Relaxed structures from a DFT study of these cases:
- bis(acetylacetonato)dioxomolybdenum adsorbed on bare W(110)
- the reaction MoO2(acac)2 → C10H13MoO6* + H* (by C-H scission; MoO2(acac)2 = bis(acetylacetonato)dioxomolybdenum) on bare W(110)
- the reaction MoO2(acac)2 → MoO(acac)2* + O* (MoO2(acac)2 = bis(acetylacetonato)dioxomolybdenum) on bare W(110)
- the reaction MoO2(acac)2 → MoO2(acac)* + acac* (MoO2(acac)2 = bis(acetylacetonato)dioxomolybdenum) on bare W(110)

They can include metastable forms and reference structures, such as a clean host or a free molecule. Learned potentials proposed many of the starting structures, and made any amorphous part.

A slab (C10H14MoO6W84, net moment 0.8 μB), relaxed in r2SCAN+rVV10 with the first 42 atoms held:
115
Lattice="12.9382 0 0 -5.9863 11.47 0 0 0 30" pbc="T T F"
W 3.862 0.273 6
W 11.586 0.819 6
W 6.373 1.366 6
W 1.159 1.912 6
W 8.883 2.458 6
W 3.669 3.004 6
W -1.545 3.55 6
W 6.18 4.096 6
W 0.966 4.643 6
W 8.69 5.189 6
W 3.476 5.735 6
W -1.738 6.281 6
W 5.986 6.827 6
W 0.772 7.374 6
W 8.497 7.92 6
W 3.283 8.466 6
W -1.931 9.012 6
W 5.793 9.558 6
W 0.579 10.104 6
W -4.635 10.651 6
W 3.09 11.197 6
W 0 0 8.235
W 7.724 0.546 8.235
W 2.51 1.092 8.235
W 10.235 1.639 8.235
W 5.021 2.185 8.235
W -0.193 2.731 8.235
W 7.531 3.277 8.235
W 2.317 3.823 8.235
W 10.042 4.37 8.235
W 4.828 4.916 8.235
W -0.386 5.462 8.235
W 7.338 6.008 8.235
W 2.124 6.554 8.235
W -3.09 7.1 8.235
W 4.635 7.647 8.235
W -0.579 8.193 8.235
W 7.145 8.739 8.235
W 1.931 9.285 8.235
W -3.283 9.832 8.235
W 4.442 10.378 8.235
W -0.772 10.924 8.235
W 8.682 5.174 10.448
W 3.854 0.271 10.473
W 11.596 0.832 10.465
W 6.379 1.356 10.473
W 1.159 1.914 10.485
W 8.888 2.45 10.463
W 3.675 3.01 10.472
W -1.54 3.551 10.467
W 6.179 4.099 10.468
W 0.959 4.646 10.474
W 3.465 5.736 10.479
W -1.736 6.297 10.493
W 5.977 6.815 10.46
W 0.78 7.401 10.5
W 8.501 7.929 10.505
W 3.281 8.461 10.467
W -1.917 9.029 10.513
W 5.792 9.561 10.479
W 0.577 10.104 10.514
W -4.644 10.659 10.471
W 3.09 11.179 10.487
W 2.558 1.175 12.618
W 10.309 1.618 12.613
W 5.028 2.242 12.612
W 7.533 3.292 12.608
W 2.32 3.845 12.646
W 10.045 4.326 12.631
W 4.82 4.932 12.646
W -0.379 5.427 12.613
W 7.321 6.004 12.639
W 2.105 6.541 12.638
W -3.161 6.964 12.632
W 4.62 7.634 12.619
W 7.077 8.67 12.631
W 4.481 10.368 12.6
W 0.054 0.002 12.693
W 7.798 0.567 12.685
W -0.166 2.707 12.659
W -0.759 11.006 12.716
W -0.588 8.162 12.813
W 1.962 9.277 12.777
W -3.27 9.915 12.759
O -2.453 8.289 13.923
O -5.049 10.009 13.867
H 8.206 1.427 14.498
C 1.235 10.857 14.664
O -0.157 11.051 14.733
O -0.295 8.312 14.914
C 1.074 8.354 14.998
C 1.778 9.567 15.043
Mo -1.767 9.867 15.041
H 1.406 6.214 15.12
C 7.934 0.583 15.233
H 2.753 9.554 15.512
H 8.883 0.317 15.693
C 1.65 7.141 15.663
H 2.731 7.219 15.761
H 7.271 1.096 15.931
H 2.687 2.538 15.887
O 3.717 0.1 15.994
H 6.955 8.539 16.027
O -3.399 9.209 16.07
C 2.626 0.53 16.539
C -4.401 9.801 16.604
H 1.196 7.037 16.655
C 2.612 1.991 16.834
C -4.438 11.178 16.832
C 7.391 8.917 16.959
H 0.66 0.143 17.265
H 1.708 2.296 17.356
H 3.494 2.255 17.422
H 7.748 8.05 17.516
H 6.628 9.442 17.529

A slab (C10H14MoO6W84), relaxed in r2SCAN+rVV10 with the first 42 atoms held:
115
Lattice="12.9382 0 0 -5.9863 11.47 0 0 0 30" pbc="T T F"
W 3.862 0.273 6
W 11.586 0.819 6
W 6.373 1.366 6
W 1.159 1.912 6
W 8.883 2.458 6
W 3.669 3.004 6
W -1.545 3.55 6
W 6.18 4.096 6
W 0.966 4.643 6
W 8.69 5.189 6
W 3.476 5.735 6
W -1.738 6.281 6
W 5.986 6.827 6
W 0.772 7.374 6
W 8.497 7.92 6
W 3.283 8.466 6
W -1.931 9.012 6
W 5.793 9.558 6
W 0.579 10.104 6
W -4.635 10.651 6
W 3.09 11.197 6
W 0 0 8.235
W 7.724 0.546 8.235
W 2.51 1.092 8.235
W 10.235 1.639 8.235
W 5.021 2.185 8.235
W -0.193 2.731 8.235
W 7.531 3.277 8.235
W 2.317 3.823 8.235
W 10.042 4.37 8.235
W 4.828 4.916 8.235
W -0.386 5.462 8.235
W 7.338 6.008 8.235
W 2.124 6.554 8.235
W -3.09 7.1 8.235
W 4.635 7.647 8.235
W -0.579 8.193 8.235
W 7.145 8.739 8.235
W 1.931 9.285 8.235
W -3.283 9.832 8.235
W 4.442 10.378 8.235
W -0.772 10.924 8.235
W 3.872 0.282 10.495
W 11.567 0.804 10.484
W 6.356 1.37 10.46
W 1.16 1.903 10.458
W 8.878 2.45 10.493
W 3.673 3.01 10.504
W -1.555 3.554 10.48
W 6.191 4.076 10.456
W 0.95 4.646 10.483
W 8.696 5.197 10.464
W 3.467 5.731 10.474
W -1.739 6.28 10.473
W 5.989 6.831 10.475
W 0.762 7.38 10.464
W 8.514 7.927 10.471
W 3.294 8.484 10.503
W -1.93 9.017 10.479
W 5.807 9.541 10.479
W 0.587 10.114 10.486
W -4.636 10.646 10.479
W 3.082 11.202 10.497
W 0.025 0.031 12.627
W 2.484 1.103 12.648
W -0.241 2.659 12.625
W 7.574 3.256 12.593
W 10.081 4.397 12.644
W 4.923 4.948 12.641
W 7.392 6.005 12.601
W -3.073 7.105 12.638
W -0.576 8.22 12.61
W -0.817 10.949 12.639
W 7.686 0.574 12.672
W 10.239 1.69 12.688
W 4.993 2.197 12.746
W 2.195 3.778 12.681
W -0.378 5.454 12.706
W 2.159 6.631 12.651
W 4.608 7.573 12.676
W 7.157 8.761 12.674
W 1.889 9.26 12.677
W -3.323 9.817 12.656
W 4.483 10.424 12.774
O 1.294 5.296 13.975
O 5.429 8.878 14.114
O 2.495 10.703 14.141
O 4.601 3.66 14.196
Mo 3.278 5.108 14.655
H 9.592 1.716 14.769
C 3.849 10.967 14.784
C 9.816 0.849 15.439
C 5.048 8.933 15.449
C 4.212 9.92 15.772
H 10.78 1.037 15.909
H 5.452 6.904 15.918
O 2.522 3.685 15.982
O 2.616 6.463 16.057
H 9.021 0.917 16.194
H 0.487 2.051 16.285
C 5.668 7.903 16.308
H 6.756 8.022 16.301
H 0.716 8.234 16.501
C 1.488 3.856 16.713
C 1.572 6.327 16.794
H 3.87 10.013 16.8
C 0.969 5.104 17.085
C 0.834 2.591 17.173
C 1.028 7.607 17.342
H 5.298 7.979 17.329
H 1.573 1.95 17.657
H 0.085 5.115 17.708
H -0.003 2.771 17.845
H 1.822 8.148 17.862
H 0.187 7.452 18.013

A slab (C10H14MoO6W84), relaxed in r2SCAN+rVV10 with the first 42 atoms held:
115
Lattice="12.9382 0 0 -5.9863 11.47 0 0 0 30" pbc="T T F"
W 3.862 0.273 6
W 11.586 0.819 6
W 6.373 1.366 6
W 1.159 1.912 6
W 8.883 2.458 6
W 3.669 3.004 6
W -1.545 3.55 6
W 6.18 4.096 6
W 0.966 4.643 6
W 8.69 5.189 6
W 3.476 5.735 6
W -1.738 6.281 6
W 5.986 6.827 6
W 0.772 7.374 6
W 8.497 7.92 6
W 3.283 8.466 6
W -1.931 9.012 6
W 5.793 9.558 6
W 0.579 10.104 6
W -4.635 10.651 6
W 3.09 11.197 6
W 0 0 8.235
W 7.724 0.546 8.235
W 2.51 1.092 8.235
W 10.235 1.639 8.235
W 5.021 2.185 8.235
W -0.193 2.731 8.235
W 7.531 3.277 8.235
W 2.317 3.823 8.235
W 10.042 4.37 8.235
W 4.828 4.916 8.235
W -0.386 5.462 8.235
W 7.338 6.008 8.235
W 2.124 6.554 8.235
W -3.09 7.1 8.235
W 4.635 7.647 8.235
W -0.579 8.193 8.235
W 7.145 8.739 8.235
W 1.931 9.285 8.235
W -3.283 9.832 8.235
W 4.442 10.378 8.235
W -0.772 10.924 8.235
W -1.763 6.295 10.446
W 3.871 0.272 10.467
W 11.599 0.834 10.494
W 6.377 1.366 10.481
W 1.157 1.917 10.499
W 8.888 2.459 10.486
W 3.672 2.975 10.464
W -1.547 3.563 10.483
W 6.184 4.093 10.479
W 0.971 4.661 10.498
W 8.681 5.184 10.471
W 3.47 5.718 10.483
W 5.98 6.827 10.47
W 0.772 7.388 10.451
W 8.488 7.918 10.476
W 3.267 8.435 10.497
W -1.937 9.022 10.468
W 5.796 9.559 10.478
W 0.585 10.105 10.474
W -4.631 10.666 10.488
W 3.087 11.189 10.475
W 7.721 0.528 12.646
W 10.182 1.574 12.616
W 5.038 2.175 12.649
W 7.571 3.28 12.634
W 4.863 4.947 12.595
W -0.386 5.581 12.581
W 7.357 5.994 12.642
W -3.107 7.105 12.596
W 4.653 7.652 12.646
W -0.579 8.206 12.606
W 7.157 8.714 12.626
W 1.92 9.273 12.649
W -3.264 9.815 12.628
W 4.414 10.356 12.621
W -0.765 10.915 12.621
W 2.379 3.809 12.664
W 10.062 4.351 12.693
W 6.949 11.462 12.711
W 2.522 1.043 12.754
W -0.202 2.715 12.801
W 2.099 6.544 13.041
O -1.174 4.25 13.934
H 6.357 10.893 14.555
H 5.294 2.712 14.727
O 2.61 3.599 14.693
C 0.812 1.229 14.764
C 3.104 2.309 14.784
Mo 0.759 4.524 14.801
O 1.998 6.181 14.833
O 0.108 2.416 14.872
C 2.24 1.205 15.001
C 0.035 0.058 15.289
C 4.479 2.277 15.375
H 2.647 0.349 15.522
O -0.533 5.942 15.636
H 4.773 1.273 15.669
H -5.308 10.796 15.773
H -0.918 8.575 15.937
H 12.197 0.421 15.962
H 4.51 2.952 16.238
H -2.258 7.599 16.506
C -0.346 6.677 16.662
C -1.228 7.883 16.729
O 1.318 4.321 16.839
C 0.564 6.4 17.684
H -1.172 8.387 17.692
C 1.272 5.201 17.76
H 0.616 7.082 18.52
H 3.092 4.751 18.75
C 2.035 4.853 19.003
H 1.698 3.883 19.373
H 1.921 5.602 19.784
